Relaxed surfaces of Pd5Au5Ag2 (P-4m2)

Miller indices refer to the conventional cell with roughly a = 4.0 Å, c = 12.2 Å. A slab's termination, or an adsorbate's site, needn't be the most stable one. Unless it was free, the lattice is the bulk crystal's, which may come from another functional.

A (113) slab (10 Ag, 25 Au and 25 Pd atoms), relaxed in r2SCAN:
60
Lattice="5.666 0 0 2.833 14.8671 0 0 0 23.728" pbc="T T F"
Ag 4.259 4.195 7.149
Au 2.852 1.678 7.173
Pd 5.684 1.666 7.238
Ag 1.413 4.209 7.153
Au 5.645 6.715 7.204
Au 4.238 9.182 7.2
Au 5.668 11.631 7.195
Au 4.254 14.083 7.194
Pd 2.822 6.734 7.276
Pd 7.066 9.196 7.273
Pd 2.838 11.647 7.277
Pd 7.079 14.098 7.266
Ag 1.427 2.576 9.51
Ag 4.254 2.583 9.509
Au 2.835 5.072 9.521
Pd 5.675 5.074 9.501
Pd 4.244 7.555 9.547
Pd 2.829 0.071 9.55
Au 5.672 0.071 9.553
Au 7.072 7.55 9.556
Au 2.834 10.015 9.568
Pd 5.659 10.024 9.564
Pd 4.254 12.483 9.567
Au 7.078 12.475 9.567
Pd 2.836 3.454 11.845
Au 5.668 3.453 11.839
Pd 1.417 5.914 11.843
Au 4.254 5.917 11.841
Ag 1.416 0.96 11.869
Ag 4.249 0.951 11.859
Pd 2.83 8.389 11.864
Au 5.659 8.389 11.864
Au 4.254 10.861 11.887
Pd 7.083 10.864 11.885
Pd 2.836 13.324 11.883
Au 5.668 13.326 11.889
Au 2.839 1.84 14.175
Pd 5.662 1.84 14.178
Au 1.412 4.303 14.161
Pd 4.254 4.295 14.161
Au 2.834 6.763 14.16
Pd 5.659 6.754 14.164
Pd 4.244 9.223 14.181
Au 7.072 9.228 14.172
Au 2.835 11.706 14.207
Pd 5.675 11.704 14.227
Ag 4.254 14.195 14.219
Ag 7.093 14.202 14.218
Pd 2.851 0.245 16.49
Pd 1.413 2.68 16.462
Au 4.254 2.695 16.534
Pd 2.838 5.132 16.451
Au 5.668 5.147 16.533
Au 4.238 7.597 16.528
Pd 7.066 7.583 16.455
Pd 2.822 10.044 16.453
Au 5.645 10.063 16.524
Au 5.685 0.233 16.555
Ag 4.259 12.583 16.579
Ag 7.079 12.569 16.575

A (001) slab (2 Ag, 5 Au and 5 Pd atoms), relaxed in r2SCAN with the first 4 atoms held:
12
Lattice="4.0064 0 0 0 4.0064 0 0 0 24.5473" pbc="T T F"
Pd 0 0 11.243
Au 2.003 2.003 11.243
Au 2.003 0 13.263
Pd 0 2.003 13.266
Au 0 0 7.197
Pd 2.003 2.003 7.265
Pd 2.003 0 9.229
Au 0 2.003 9.224
Au 0 0 15.282
Pd 2.003 2.003 15.301
Ag 2.003 0 17.294
Ag 0 2.003 17.304

A (112) slab (16 Ag, 40 Au and 40 Pd atoms), relaxed in r2SCAN:
96
Lattice="5.666 0 0 0 26.9 0 0 0 24.6815" pbc="T T F"
Ag 1.399 4.814 7.333
Ag 4.274 4.807 7.332
Pd 0.031 15.671 7.623
Au 2.885 15.689 7.593
Au 2.843 2.399 7.729
Pd 0.008 2.409 7.807
Au 1.429 13.313 7.978
Pd 4.264 13.324 8.064
Au 1.406 0.037 8.16
Pd 4.245 0.062 8.24
Au 2.846 10.957 8.414
Pd 0.006 10.987 8.515
Au 2.831 24.562 8.52
Pd 5.658 24.581 8.609
Au 1.4 8.605 8.854
Pd 4.254 8.623 8.945
Au 1.395 22.17 8.856
Pd 4.237 22.187 8.936
Au 2.816 19.762 9.212
Pd 0 6.223 9.331
Au 2.832 6.236 9.303
Pd 5.658 19.781 9.276
Ag 1.428 17.267 9.486
Ag 4.255 17.291 9.471
Ag 1.424 3.736 9.896
Ag 4.243 3.744 9.894
Au 0.004 14.712 10.132
Pd 2.828 14.704 10.131
Au 0.001 1.281 10.378
Pd 2.825 1.281 10.364
Pd 1.42 12.264 10.599
Au 4.244 12.254 10.617
Pd 1.415 25.781 10.754
Au 4.239 25.771 10.773
Pd 2.825 9.85 11.044
Au 0.002 9.843 11.076
Au 5.66 23.34 11.102
Pd 2.821 23.351 11.075
Pd 1.409 20.912 11.408
Au 4.238 20.905 11.43
Pd 1.412 7.419 11.466
Au 4.248 7.416 11.493
Au 5.663 18.448 11.731
Pd 2.833 18.458 11.719
Pd 2.835 5.011 11.988
Au 5.665 5.005 11.987
Ag 1.412 16.02 12.186
Ag 4.247 16.013 12.176
Ag 1.414 2.533 12.506
Ag 4.245 2.526 12.496
Pd 0.002 13.535 12.693
Au 2.832 13.541 12.694
Pd 0 0.088 12.963
Au 2.83 0.098 12.951
Au 1.415 11.13 13.188
Pd 4.245 11.127 13.215
Au 1.405 24.541 13.252
Pd 4.242 24.534 13.274
Au 2.835 8.703 13.605
Pd 5.658 8.696 13.637
Au 2.827 22.106 13.579
Pd 5.654 22.095 13.607
Au 1.406 19.675 13.909
Pd 4.248 19.665 13.928
Au 1.411 6.292 14.064
Pd 4.253 6.282 14.083
Au 2.834 17.265 14.303
Pd 5.658 17.265 14.318
Au 2.837 3.834 14.55
Pd 5.661 3.842 14.551
Ag 1.41 14.802 14.788
Ag 4.257 14.81 14.786
Ag 1.422 1.255 15.21
Ag 4.261 1.279 15.196
Pd 2.833 12.323 15.351
Au 5.665 12.31 15.378
Pd 2.825 25.665 15.405
Au 5.649 25.684 15.469
Pd 1.421 9.923 15.737
Pd 1.404 23.259 15.746
Au 4.233 9.941 15.827
Au 4.228 23.276 15.825
Pd 2.825 20.865 16.072
Pd 2.839 7.559 16.167
Au 5.664 20.884 16.161
Au 0.013 7.589 16.267
Pd 1.412 18.484 16.441
Au 4.239 18.509 16.522
Pd 1.431 5.222 16.617
Au 4.262 5.232 16.703
Pd 2.841 16.137 16.875
Au 0.01 16.147 16.952
Au 0.052 2.856 17.089
Pd 2.864 2.875 17.059
Ag 1.441 13.739 17.35
Ag 4.232 13.732 17.349

A (100) slab (6 Ag, 15 Au and 15 Pd atoms), relaxed in r2SCAN with the first 12 atoms held:
36
Lattice="4.0064 0 0 0 12.1983 0 0 0 24.4161" pbc="T T F"
Pd 0 0 11.206
Pd 2.003 2.023 11.206
Au 0 4.043 11.206
Ag 2.003 6.104 11.206
Au 0 8.155 11.206
Au 2.003 10.179 11.206
Au 2.003 0 13.21
Au 0 2.019 13.21
Pd 2.003 4.04 13.21
Ag 0 6.094 13.21
Pd 2.003 8.159 13.21
Pd 0 10.176 13.21
Au 0 3.996 7.201
Ag 2.003 6.093 7.165
Au 0 8.2 7.248
Au 2.003 10.2 7.205
Pd 2.003 2.011 7.266
Pd 0 12.189 7.266
Au 2.003 0 9.216
Au 0 2.019 9.22
Pd 2.003 4.049 9.187
Ag 0 6.085 9.168
Pd 2.003 8.146 9.194
Pd 0 10.187 9.214
Pd 0 0.001 15.206
Pd 2.003 2.02 15.206
Au 0 4.055 15.223
Au 0 8.139 15.217
Au 2.003 10.181 15.197
Ag 2.003 6.1 15.251
Pd 2.003 8.193 17.145
Pd 0 10.209 17.144
Au 0 1.995 17.206
Pd 2.003 3.991 17.153
Au 2.003 12.196 17.214
Ag 0 6.101 17.28
